Relaxed structures: Hg2SiS4

In Hg2SiS4, every S atom was replaced by Se or Te. Each began in the structure of Hg2SiS4, and the atoms and the lattice relaxed within its symmetry.

Hg2SiS4 (I-42m), relaxed in PBEsol (VASP):
{"group": "I-42m", "cell": {"a": 5.831, "c": 9.918}, "sites": [["Hg", "4d", 0, 0.5, 0.25], ["S", "8i", 0.2292, 0.2292, 0.8993], ["Si", "2a", 0, 0, 0]]}

Hg2SiS4 (I-42m), relaxed in PBEsol+D3(BJ) (Quantum ESPRESSO):
{"group": "I-42m", "cell": {"a": 5.694, "c": 9.87}, "sites": [["Hg", "4d", 0, 0.5, 0.25], ["S", "8i", 0.2363, 0.2363, 0.9027], ["Si", "2a", 0, 0, 0]]}

Hg2SiS4 (I-42m), relaxed in SG4 (VASP):
{"group": "I-42m", "cell": {"a": 5.847, "c": 9.86}, "sites": [["Hg", "4d", 0, 0.5, 0.25], ["S", "8i", 0.2281, 0.2281, 0.8992], ["Si", "2a", 0, 0, 0]]}

Hg2SiS4 (I-42m), relaxed in r2SCAN+D4 (VASP):
{"group": "I-42m", "cell": {"a": 5.864, "c": 9.935}, "sites": [["Hg", "4d", 0, 0.5, 0.25], ["S", "8i", 0.2265, 0.2265, 0.8991], ["Si", "2a", 0, 0, 0]]}

Hg2SiS4 (I-42m), relaxed in vdW-DF2 (SIESTA):
{"group": "I-42m", "cell": {"a": 6.09, "c": 9.942}, "sites": [["Hg", "4d", 0, 0.5, 0.25], ["S", "8i", 0.2304, 0.2304, 0.9027], ["Si", "2a", 0, 0, 0]]}

Hg2SiSe4 (I-42m), relaxed in PBEsol (VASP):
{"group": "I-42m", "cell": {"a": 6.026, "c": 10.515}, "sites": [["Hg", "4d", 0, 0.5, 0.25], ["Se", "8i", 0.2401, 0.2401, 0.9014], ["Si", "2a", 0, 0, 0]]}

Hg2SiSe4 (I-42m), relaxed in r2SCAN (VASP):
{"group": "I-42m", "cell": {"a": 6.119, "c": 10.565}, "sites": [["Hg", "4d", 0, 0.5, 0.25], ["Se", "8i", 0.234, 0.234, 0.8996], ["Si", "2a", 0, 0, 0]]}

Hg2SiSe4 (I-42m), relaxed in SG4 (VASP):
{"group": "I-42m", "cell": {"a": 6.039, "c": 10.448}, "sites": [["Hg", "4d", 0, 0.5, 0.25], ["Se", "8i", 0.2394, 0.2394, 0.9016], ["Si", "2a", 0, 0, 0]]}

Hg2SiSe4 (I-42m), relaxed in r2SCAN+D4 (VASP):
{"group": "I-42m", "cell": {"a": 6.065, "c": 10.541}, "sites": [["Hg", "4d", 0, 0.5, 0.25], ["Se", "8i", 0.2366, 0.2366, 0.9007], ["Si", "2a", 0, 0, 0]]}

Hg2SiTe4 (I-42m), relaxed in HSE06 (VASP):
{"group": "I-42m", "cell": {"a": 6.515, "c": 11.431}, "sites": [["Hg", "4d", 0, 0.5, 0.25], ["Si", "2a", 0, 0, 0], ["Te", "8i", 0.2408, 0.2408, 0.8961]]}

Hg2SiTe4 (I-42m), relaxed in PBEsol+D3(BJ) (Quantum ESPRESSO):
{"group": "I-42m", "cell": {"a": 6.272, "c": 11.098}, "sites": [["Hg", "4d", 0, 0.5, 0.25], ["Si", "2a", 0, 0, 0], ["Te", "8i", 0.243, 0.243, 0.4028]]}

Hg2SiTe4 (I-42m), relaxed in SG4 (VASP):
{"group": "I-42m", "cell": {"a": 6.41, "c": 11.2}, "sites": [["Hg", "4d", 0, 0.5, 0.25], ["Si", "2a", 0, 0, 0], ["Te", "8i", 0.2494, 0.2494, 0.9]]}

Hg2SiTe4 (I-42m), relaxed in r2SCAN+D4 (VASP):
{"group": "I-42m", "cell": {"a": 6.466, "c": 11.378}, "sites": [["Hg", "4d", 0, 0.5, 0.25], ["Si", "2a", 0, 0, 0], ["Te", "8i", 0.245, 0.245, 0.8977]]}

Hg2SiTe4 (I-42m), relaxed in vdW-DF2 (SIESTA):
{"group": "I-42m", "cell": {"a": 6.73, "c": 11.402}, "sites": [["Hg", "4d", 0, 0.5, 0.25], ["Si", "2a", 0, 0, 0], ["Te", "8i", 0.249, 0.249, 0.9004]]}

Hg2SiSe4 (I-42m), held on the lattice of Hg2SiS4, relaxed in HSE06 (VASP):
{"group": "I-42m", "cell": {"a": 5.934, "c": 9.94}, "sites": [["Hg", "4d", 0, 0.5, 0.25], ["Se", "8i", 0.2447, 0.2447, 0.9057], ["Si", "2a", 0, 0, 0]]}

Hg2SiSe4 (I-42m), held on the lattice of Hg2SiS4, relaxed in PBEsol (VASP):
{"group": "I-42m", "cell": {"a": 5.831, "c": 9.918}, "sites": [["Hg", "4d", 0, 0.5, 0.25], ["Se", "8i", 0.2466, 0.2466, 0.4091], ["Si", "2a", 0, 0, 0]]}

Hg2SiSe4 (I-42m), held on the lattice of Hg2SiS4, relaxed in r2SCAN (VASP):
{"group": "I-42m", "cell": {"a": 5.917, "c": 9.944}, "sites": [["Hg", "4d", 0, 0.5, 0.25], ["Se", "8i", 0.2469, 0.2469, 0.9069], ["Si", "2a", 0, 0, 0]]}

Hg2SiSe4 (I-42m), held on the lattice of Hg2SiS4, relaxed in SG4 (VASP):
{"group": "I-42m", "cell": {"a": 5.847, "c": 9.86}, "sites": [["Hg", "4d", 0, 0.5, 0.25], ["Se", "8i", 0.2473, 0.2473, 0.4096], ["Si", "2a", 0, 0, 0]]}

Hg2SiSe4 (I-42m), held on the lattice of Hg2SiS4, relaxed in r2SCAN+D4 (VASP):
{"group": "I-42m", "cell": {"a": 5.864, "c": 9.935}, "sites": [["Hg", "4d", 0, 0.5, 0.25], ["Se", "8i", 0.2493, 0.2493, 0.9078], ["Si", "2a", 0, 0, 0]]}
